Relaxed structures: amorphous Ge20Sb12Te68

A learned potential made each cell by melting and quenching, and DFT then relaxed it at 0 K.

A cell of the glass, with its volume free (Ge20Sb12Te68), relaxed in r2SCAN+rVV10:
100
Lattice="15.0403 0 0 0 15.0403 0 0 0 15.0403" pbc="T T T"
Te 2.44 8.529 0.135
Te 10.036 0.784 0.592
Sb 7.218 0.853 0.798
Sb 2.786 13.791 0.783
Te 1.706 4.251 0.9
Te 5.64 6.222 1.16
Te 12.465 3.93 1.636
Ge 10.427 9.741 1.553
Te 11.174 12.273 1.637
Te 14.012 8.147 1.74
Te 4.08 10.632 1.718
Ge 3.055 6.514 1.776
Te 0.234 12.774 1.782
Te 9.799 6.354 2.005
Te 6.017 12.933 2.093
Ge 9.614 3.566 2.166
Te 2.756 0.841 2.679
Te 6.541 2.95 2.742
Te 13.306 1.428 2.75
Te 8.001 9.746 2.758
Te 14.887 6.095 3.516
Sb 1.387 10.332 3.474
Te 12.041 9.32 3.612
Ge 0.453 14.881 3.587
Sb 7.284 7.149 3.651
Te 2.368 7.288 4.234
Te 8.961 14.947 4.424
Sb 11.128 6.478 4.536
Ge 6.714 13.557 4.52
Te 5.085 8.791 4.79
Ge 13.342 3.07 4.903
Te 10.093 3.59 4.946
Te 10.043 11.099 5.115
Te 1.029 3.529 5.179
Te 3.07 11.926 5.16
Sb 7.27 2.237 5.436
Te 4.898 0.2 5.571
Te 12.196 12.764 5.73
Te 14.643 9.903 5.818
Te 5.044 4.398 5.858
Te 9.045 7.69 6.147
Te 1.136 13.583 6.236
Te 6.776 11.815 6.538
Te 13.673 1.031 6.682
Te 5.184 7.568 7.293
Sb 9.688 13.922 7.258
Te 1.185 8.056 7.369
Te 13.06 5.581 7.518
Ge 5.853 13.977 7.693
Te 8.755 5.365 7.785
Te 11.182 1.361 7.851
Ge 0.397 11.547 7.938
Sb 0.325 3.569 7.975
Ge 12.922 11.798 8.142
Te 2.676 1.618 8.181
Ge 4.071 3.903 8.21
Te 11.959 9.338 8.213
Te 7.644 0.496 8.747
Te 4.607 9.936 8.669
Ge 13.998 7.745 8.777
Te 2.179 5.57 9.117
Te 4.169 13.282 9.564
Sb 11.451 4.389 9.654
Te 8.346 10.63 9.666
Te 11.169 12.841 9.85
Te 5.635 3.845 10.274
Te 8.403 6.383 10.293
Te 0.747 13.421 10.433
Sb 12.377 0.461 10.514
Ge 6.249 9.168 10.65
Ge 4.648 0.782 10.694
Te 0.543 10.587 10.797
Te 13.755 3.333 10.883
Te 2.042 1.452 11.07
Te 11.128 6.776 11.105
Te 14.44 7.46 11.315
Te 9.898 1.533 11.396
Ge 6.4 12.965 11.353
Ge 9.387 10.488 12.037
Sb 3.177 4.393 12.073
Te 4.996 6.685 12.103
Te 4.851 10.915 12.366
Te 11.969 10.272 12.757
Ge 0.029 13.608 12.922
Te 5.173 14.716 13.145
Te 8.751 12.724 13.31
Te 6.888 2.286 13.403
Te 8.432 8.396 13.396
Te 12.692 14.603 13.561
Ge 10.528 2.615 13.712
Te 0.763 5.619 13.681
Te 0.339 11.17 13.728
Te 12.95 3.676 13.824
Te 1.347 0.572 13.964
Te 8.715 4.425 14.112
Ge 11.245 12.459 14.1
Ge 4.92 7.997 14.339
Ge 10.976 8.217 14.577
Te 4.016 3.208 14.652
Sb 6.374 10.251 14.71

A cell of the glass, with its volume free (Ge20Sb12Te68), relaxed in r2SCAN+rVV10:
100
Lattice="15.0462 0 0 0 15.0462 0 0 0 15.0462" pbc="T T T"
Te 11.611 14.259 0.082
Te 1.913 12.213 0.225
Te 13.359 9.769 0.73
Te 0.063 0.914 0.804
Te 2.604 4.316 0.821
Ge 9.144 13.289 0.773
Te 7.642 2.004 0.856
Sb 9.51 7.71 0.89
Te 4.156 8.756 0.94
Te 4.556 0.911 1.028
Ge 2.266 14.583 1.221
Te 6.259 11.904 1.41
Te 9.935 5.005 1.923
Sb 1.754 7.387 1.944
Ge 5.815 6.589 2.032
Sb 13.259 12.695 2.392
Te 9.213 0.444 2.602
Sb 3.739 11.084 2.574
Te 13.732 6.173 2.817
Te 7.417 4.008 3.002
Te 0.627 2.8 3.067
Te 7.764 8.296 3.118
Te 10.738 11.553 3.156
Te 11.952 8.23 3.416
Te 11.856 2.568 3.945
Te 1.184 9.468 3.909
Te 2.451 14.048 3.86
Ge 5.081 0.167 4.073
Te 3.877 6.168 4.114
Te 4.756 2.825 4.271
Te 12.939 14.911 4.469
Sb 9.922 6.569 4.588
Ge 10.041 13.594 4.859
Sb 0.621 0.845 5.07
Te 5.116 10.28 5.061
Te 14.31 12.14 5.097
Ge 14.742 6.788 5.239
Ge 3.324 8.471 5.159
Te 7.631 12.49 5.338
Te 0.75 4.239 5.677
Ge 13.195 3.589 5.932
Ge 12.058 10.621 5.873
Te 8.914 1.24 6.498
Te 12.349 6.009 6.501
Te 6.851 5.846 6.797
Te 9.703 8.788 6.808
Te 4.779 0.186 6.93
Ge 5.894 2.812 6.861
Ge 7.223 14.366 7.123
Te 11.041 12.747 7.29
Te 2.085 11.585 7.378
Te 12.975 1.659 7.693
Te 2.817 8.056 7.674
Te 13.861 9.376 7.884
Ge 4.566 6.17 8.022
Ge 8.741 11.287 8.02
Te 3.471 3.754 8.087
Te 10.524 4.257 8.834
Te 6.727 9.088 8.937
Te 4.28 12.45 8.899
Ge 9.206 2.045 8.987
Ge 0.153 11.314 9.119
Sb 11.418 8.41 9.191
Te 14.739 5.031 9.38
Ge 14.706 2.452 9.506
Te 7.578 13.376 9.496
Te 13.806 13.484 9.472
Te 1.97 1.194 9.626
Sb 7.987 5.49 9.555
Te 6.934 2.878 9.936
Te 10.357 10.82 10.251
Ge 4.975 10.384 10.354
Te 5.148 6.413 10.623
Te 10.359 0.496 10.751
Ge 3.62 4.217 10.777
Te 4.946 0.316 11.224
Te 2.919 8.971 11.285
Sb 0.627 14.433 11.4
Te 1.006 10.954 11.566
Te 1.396 5.406 11.72
Sb 8.364 9.231 11.764
Te 13.812 1.535 11.857
Te 12.994 8.429 11.958
Sb 12.185 4.301 12.06
Te 6.497 11.273 12.301
Te 10.104 2.421 12.736
Te 10.575 6.63 12.665
Te 4.378 2.629 12.775
Te 12.638 12.944 12.892
Te 8.134 4.959 13.034
Te 3.688 13.462 12.985
Ge 12.124 10.398 13.492
Sb 0.837 3.021 13.8
Te 3.628 5.906 13.827
Te 7.777 14.707 13.808
Te 9.604 10.555 14.197
Te 7.181 7.312 14.278
Te 13.568 4.506 14.546
Te 0.651 8.799 14.704
Ge 5.544 13.847 14.864

A cell of the glass, with its volume free (Ge20Sb12Te68), relaxed in r2SCAN+rVV10:
100
Lattice="15.081 0 0 0 15.081 0 0 0 15.081" pbc="T T T"
Te 0.307 0.627 0.022
Te 3.713 11.225 0.224
Te 3.516 3.696 0.272
Ge 7.232 1.358 0.511
Te 14.679 3.261 0.472
Sb 14.271 9.329 0.636
Te 3.153 0.333 0.677
Te 5.995 6.356 0.787
Te 6.022 14.158 0.948
Te 9.787 1.725 1.062
Te 13.96 6.44 1.164
Te 2.077 12.949 1.629
Te 9.981 7.394 1.679
Te 2.637 7.631 1.708
Ge 11.195 12.903 1.765
Sb 8.032 4.82 2.096
Te 12.955 14.841 2.241
Te 5.57 10.53 2.31
Te 6.012 2.678 2.431
Ge 1.917 5.006 2.404
Te 11.982 10.459 2.517
Te 8.704 13.284 2.584
Ge 12.064 6.255 2.894
Te 0.889 9.578 3.064
Sb 4.936 7.812 3.337
Ge 9.427 0.579 3.404
Te 11.842 3.733 3.658
Te 1.348 1.596 3.803
Te 4.078 4.865 4.13
Ge 9.342 7.844 4.217
Te 5.099 12.895 4.354
Te 15.032 13.864 4.433
Te 8.333 10.191 4.469
Te 13.819 11.184 4.559
Te 7.685 5.877 4.743
Te 11.65 0.307 4.783
Te 7.705 1.886 4.899
Te 0.175 5.771 4.878
Te 11.821 7.598 5.166
Ge 3.477 2.246 5.366
Sb 14.829 3.093 5.722
Te 3.288 8.243 6.017
Te 1.534 12.09 6.138
Sb 10.634 4.507 6.151
Ge 2.524 5.676 6.196
Sb 10.885 11.675 6.306
Te 4.74 14.98 6.39
Te 5.018 11.136 6.505
Te 9.79 1.85 6.964
Ge 5.84 7.688 7.012
Ge 7.589 10.532 7.105
Te 8.569 13.066 7.057
Te 1.99 3.24 7.59
Ge 2.62 13.941 7.634
Te 12.861 4.7 7.927
Te 5.379 5.201 8.096
Te 12.718 12.428 8.338
Te 0.862 0.578 8.446
Te 9.462 7.354 8.539
Te 1.376 9.358 8.494
Te 11.187 9.76 8.453
Sb 11.772 0.071 9.113
Te 1.536 6.773 9.475
Te 5.313 8.877 9.487
Ge 11.936 2.951 9.722
Te 3.706 12.54 9.679
Te 5.121 1.31 9.796
Sb 6.57 13.965 9.825
Ge 4.135 6.492 9.99
Te 9.426 3.931 10.286
Ge 7.876 8.461 10.268
Te 0.026 10.708 10.676
Te 8.716 10.919 10.673
Te 9.431 14.88 10.75
Te 13.736 15.014 11.204
Te 13.593 4.406 11.377
Te 1.69 2.566 11.537
Te 2.242 13.789 11.635
Sb 10.792 6.081 11.659
Ge 14.282 8.196 11.66
Te 7.959 6.749 12.333
Sb 3.91 0.981 12.36
Te 4.474 5.582 12.373
Sb 12.392 11.57 12.405
Ge 9.404 2.163 12.465
Te 6.455 13.727 12.713
Ge 7.213 11.216 12.822
Ge 1.639 10.895 12.97
Te 5.33 9.383 13.132
Te 12.158 0.784 13.306
Sb 1.884 4.703 13.316
Te 12.1 8.886 13.271
Te 6.82 2.66 13.39
Ge 12.882 3.301 13.624
Te 1.05 8.216 13.649
Te 10.664 4.65 14.157
Te 14.581 12.148 14.157
Te 10.561 12.963 14.234
Ge 7.311 8.296 14.524
Te 8.862 10.552 14.832

A cell of the glass, with its volume free (Ge20Sb12Te68), relaxed in r2SCAN+rVV10:
100
Lattice="15.1386 0 0 0 15.1386 0 0 0 15.1386" pbc="T T T"
Te 10.119 0.108 0.054
Te 0.076 11.329 0.097
Te 12.925 2.923 0.264
Te 9.486 8.253 0.464
Te 9.358 12.086 0.462
Te 1.72 14.141 0.618
Te 1.261 3.463 0.672
Te 3.902 10.544 0.676
Te 8.956 4.163 0.839
Te 12.721 5.618 0.877
Te 6.928 9.336 0.894
Ge 7.295 2.041 1.007
Te 5.775 6.81 1.145
Te 5.165 3.513 1.767
Ge 3.719 12.964 1.82
Sb 1.792 6.909 1.995
Te 6.12 14.088 2.005
Te 12.394 12.564 2.516
Ge 14.444 6.117 2.799
Te 1.436 9.402 3.222
Sb 0.236 12.817 3.215
Te 11.586 15.13 3.386
Te 13.141 8.221 3.573
Te 3.119 1.441 3.707
Sb 10.732 6.785 3.829
Ge 5.361 6.906 3.756
Te 10.681 2.992 3.92
Te 7.409 2.214 4.033
Te 9.741 9.428 3.956
Ge 5.49 0.455 4.089
Te 3.179 12.468 4.317
Te 2.993 5.866 4.414
Te 15.015 0.356 4.468
Te 5.374 9.394 4.529
Te 14.735 4.28 4.675
Te 7.142 5.805 5.383
Te 13.902 11.578 5.526
Ge 12.356 3.944 5.686
Sb 9.504 1.302 5.927
Sb 2.544 8.646 5.984
Te 8.11 12.176 5.961
Sb 2.334 15.064 5.976
Ge 8.836 9.721 6.342
Sb 12.992 14.517 6.255
Te 4.477 3.833 6.635
Te 11.091 6.051 6.598
Te 5.721 14.769 6.594
Sb 6.644 8.172 6.907
Te 14.905 8.075 7.018
Te 12.337 2.097 7.52
Te 2.134 2.543 7.455
Te 2.689 11.29 7.504
Ge 6.027 2.054 7.69
Ge 0.149 11.786 7.751
Te 10.927 9.527 7.928
Ge 9.64 13.33 7.88
Te 8.466 2.973 7.953
Te 3.949 7.301 8.479
Te 15.043 14.265 8.49
Sb 0.066 5.78 8.721
Te 5.896 10.863 9.021
Te 14.298 9.98 9.344
Te 8.356 7.231 9.488
Te 7.947 14.604 9.6
Te 12.634 6.518 9.728
Te 9.914 11.376 9.707
Ge 3.449 9.761 9.907
Ge 2.9 3.269 10.096
Te 5.199 1.77 10.163
Te 6.578 5.299 10.399
Te 1.932 6.965 10.472
Ge 6.098 13.021 10.521
Te 3.786 14.269 10.619
Te 11.653 0.493 10.878
Sb 7.498 9.499 11.156
Ge 14.033 14.462 11.382
Te 1.379 1.576 11.596
Te 13.906 11.815 11.644
Te 14.758 3.794 11.818
Te 2.584 11.915 11.922
Te 9.777 3.415 12.072
Te 4.977 8.524 12.312
Te 12.845 6.234 12.479
Sb 9.935 14.218 12.532
Ge 14.127 8.593 12.729
Te 3.75 4.611 12.888
Te 9.242 7.522 12.946
Te 6.8 12.331 12.977
Sb 7.691 5.041 13.107
Ge 4.572 10.942 13.294
Te 6.686 1.64 13.47
Ge 1.223 4.944 13.599
Te 11.323 11.756 13.599
Te 13.986 0.073 14.037
Te 4.23 0.541 14.024
Te 1.214 7.558 13.951
Ge 10.487 2.659 14.496
Ge 3.635 2.95 14.904
Te 13.055 9.39 15.076
Ge 13.193 12.998 15.128

A cell of the glass, with its volume free (Ge20Sb12Te68), relaxed in r2SCAN+rVV10:
100
Lattice="15.123 0 0 0 15.123 0 0 0 15.123" pbc="T T T"
Te 10.852 6.406 0.017
Te 4.139 6.682 0.032
Te 10.791 2.249 0.081
Sb 1.531 13.271 0.164
Te 0.17 7.554 0.408
Te 2.785 10.721 0.696
Te 9.181 13.937 0.826
Te 1.14 4.231 1.034
Te 12.262 10.113 1.117
Ge 1.106 1.623 1.53
Ge 9.134 3.837 1.485
Te 3.182 15.011 1.788
Te 9.36 9.649 1.873
Sb 5.326 12.161 1.972
Te 6.336 9.534 2.09
Sb 12.919 14.693 2.051
Te 13.747 4.204 2.21
Te 7.686 1.695 2.287
Te 14.895 12.655 2.324
Ge 9.467 12.17 2.723
Ge 4.185 6.134 2.824
Te 3.936 3.367 2.88
Te 6.908 5.895 2.918
Ge 2.793 9.592 3.18
Ge 6.425 3.446 3.73
Te 11.836 6.858 3.789
Te 0.122 1.471 3.978
Te 10.614 3.762 3.962
Te 0.204 9.578 4.01
Te 11.664 12.637 3.969
Te 7.372 12.965 3.987
Ge 1.622 14.186 4.195
Te 0.742 6.861 4.433
Te 10.118 1.056 4.509
Te 3.413 11.85 4.633
Te 6.096 8.449 5.003
Ge 2.328 2.844 5.159
Sb 11.207 9.183 5.221
Ge 8.927 5.284 5.614
Te 3.664 0.582 5.765
Sb 13.395 5.88 6.013
Te 12.439 1.152 6.179
Te 7.057 3.305 6.212
Te 14.996 13.38 6.434
Sb 1.53 11.147 6.661
Te 3.908 5.137 6.754
Sb 2.254 7.467 6.913
Te 5.588 10.529 6.907
Te 13.226 8.457 7.128
Te 9.127 8.793 7.217
Te 6.119 6.771 7.483
Te 10.867 4.804 7.579
Te 0.319 2.453 7.769
Te 7.523 13.551 7.762
Te 10.725 11.091 7.95
Sb 1.997 0.111 8.154
Te 8.797 0.844 8.183
Ge 11.436 0.553 8.522
Ge 4.517 8.697 8.584
Te 3.492 12.361 8.697
Te 0.496 6.519 8.866
Sb 10.812 7.145 9.214
Ge 2.204 4.331 9.376
Te 12.462 13.386 9.357
Te 7.633 4.006 9.639
Te 4.027 1.653 9.66
Te 6.911 11.829 9.956
Ge 14.402 1.749 10.15
Ge 9.464 11.107 10.239
Te 1.926 10.753 10.371
Ge 8.932 1.902 10.693
Te 11.653 2.016 10.746
Te 8.518 6.471 10.782
Te 13.58 9.969 10.77
Te 5.926 9.103 10.894
Te 4.101 5.707 11.142
Te 12.624 5.672 11.208
Te 0.743 14.822 11.178
Te 10.46 13.269 11.332
Te 0.551 3.664 11.627
Ge 2.367 1.689 11.71
Sb 5.731 3.202 11.895
Te 9.848 9.093 11.879
Ge 13.522 7.823 12.246
Te 7.494 0.786 12.499
Sb 3.721 10.112 12.476
Te 4.16 12.912 12.687
Te 0.992 7.551 12.865
Te 14.12 11.504 12.992
Ge 2.675 5.017 13.33
Te 8.024 10.91 13.392
Ge 11.519 11.281 13.805
Te 3.737 2.217 13.892
Te 7.441 4.186 13.987
Te 6.702 6.817 14.092
Te 6.351 13.108 14.437
Sb 12.651 4.25 14.698
Ge 12.82 8.051 14.688
Te 11.674 13.852 14.697
Te 14.599 0.738 14.865

A cell of the glass, with its volume free (Ge20Sb12Te68), relaxed in r2SCAN+rVV10:
100
Lattice="15.1048 0 0 0 15.1048 0 0 0 15.1048" pbc="T T T"
Sb 6.143 13.012 0.103
Ge 14.941 4.827 0.24
Te 8.248 11.049 0.623
Te 10.745 7.663 0.676
Te 8.287 14.77 0.72
Te 2.222 5.807 0.769
Te 12.637 12.829 1.156
Te 9.557 3.285 1.515
Te 11.827 0.333 1.594
Ge 14.275 1.168 1.974
Te 2.832 2.875 2.437
Te 13.369 5.03 2.361
Te 4.618 12.693 2.435
Ge 5.424 3.334 2.491
Sb 0.765 7.857 2.491
Te 0.723 14.228 2.526
Te 7.794 6.697 2.577
Te 3.185 9.275 2.658
Te 6.792 1.32 3.405
Te 14.584 3.008 3.809
Te 5.66 5.491 3.938
Te 6.751 9.053 4.142
Te 2.357 0.584 4.23
Ge 9.855 5.836 4.194
Te 11.054 8.297 4.196
Te 8.041 12.933 4.234
Te 14.637 10.037 4.402
Te 11.591 12.197 4.715
Te 1.318 6.463 4.942
Ge 9.171 10.279 4.906
Sb 5.495 14.153 4.864
Te 10.157 1.453 5
Te 2.254 10.675 4.959
Ge 9.981 13.98 5.64
Te 5.294 11.162 5.725
Ge 7.664 2.423 5.816
Ge 14.279 7.862 5.958
Te 13.727 0.248 6.153
Te 12.376 4.476 6.297
Te 8.607 5.87 6.608
Ge 2.817 8.301 6.826
Ge 11.749 8.67 6.788
Te 2.445 14.066 7.076
Te 4.386 1.961 7.236
Te 1.454 3.401 7.165
Te 6.78 0.408 7.448
Ge 11.037 6.367 7.531
Ge 7.108 8.166 7.492
Sb 11.518 1.839 7.618
Te 9.242 10.005 7.559
Sb 13.037 12.862 7.665
Te 4.41 6.275 7.778
Te 0.956 11.785 7.788
Sb 0.479 0.948 8.229
Te 0.538 8.389 8.187
Te 4.558 10.168 8.221
Te 10.251 14.058 8.243
Sb 14.409 4.955 8.742
Te 9.188 2.975 9.229
Te 12.648 10.229 9.445
Ge 3.979 2.704 9.767
Te 13.585 2.512 9.937
Ge 3.255 5.12 9.858
Te 8.045 7.604 10.011
Te 11.88 6.341 10.056
Te 13.918 13.986 10.214
Te 6.92 5.122 10.26
Te 4.223 13.093 10.636
Te 10.491 11.451 10.915
Te 2.032 1.529 11.132
Sb 11.036 3.789 11.128
Te 1.004 5.52 11.098
Te 3.165 9.541 11.093
Sb 1.231 11.707 11.063
Te 6.022 1.728 11.187
Te 7.08 10.705 11.522
Te 14.276 9.691 11.702
Ge 4.083 0.179 12.022
Te 4.66 5.656 12.003
Te 8.13 13.362 11.956
Ge 11.963 13.494 11.969
Te 10.352 0.43 12.254
Ge 4.551 11.277 12.731
Te 9.051 5.082 12.915
Sb 2.511 7.655 13.303
Te 10.818 9.217 13.328
Te 13.87 6.255 13.504
Ge 8.245 9.548 13.578
Te 13.83 13.065 13.805
Te 6.925 7.354 14.011
Te 1.942 11.984 14.126
Ge 9.715 13.059 14.227
Sb 8.244 2.359 14.309
Te 0.613 9.56 14.528
Te 3.665 15.049 14.59
Te 15.063 2.235 14.742
Ge 2.967 2.599 14.721
Sb 11.19 5.024 14.867
Te 4.673 8.762 14.924
Te 5.781 3.731 15.05
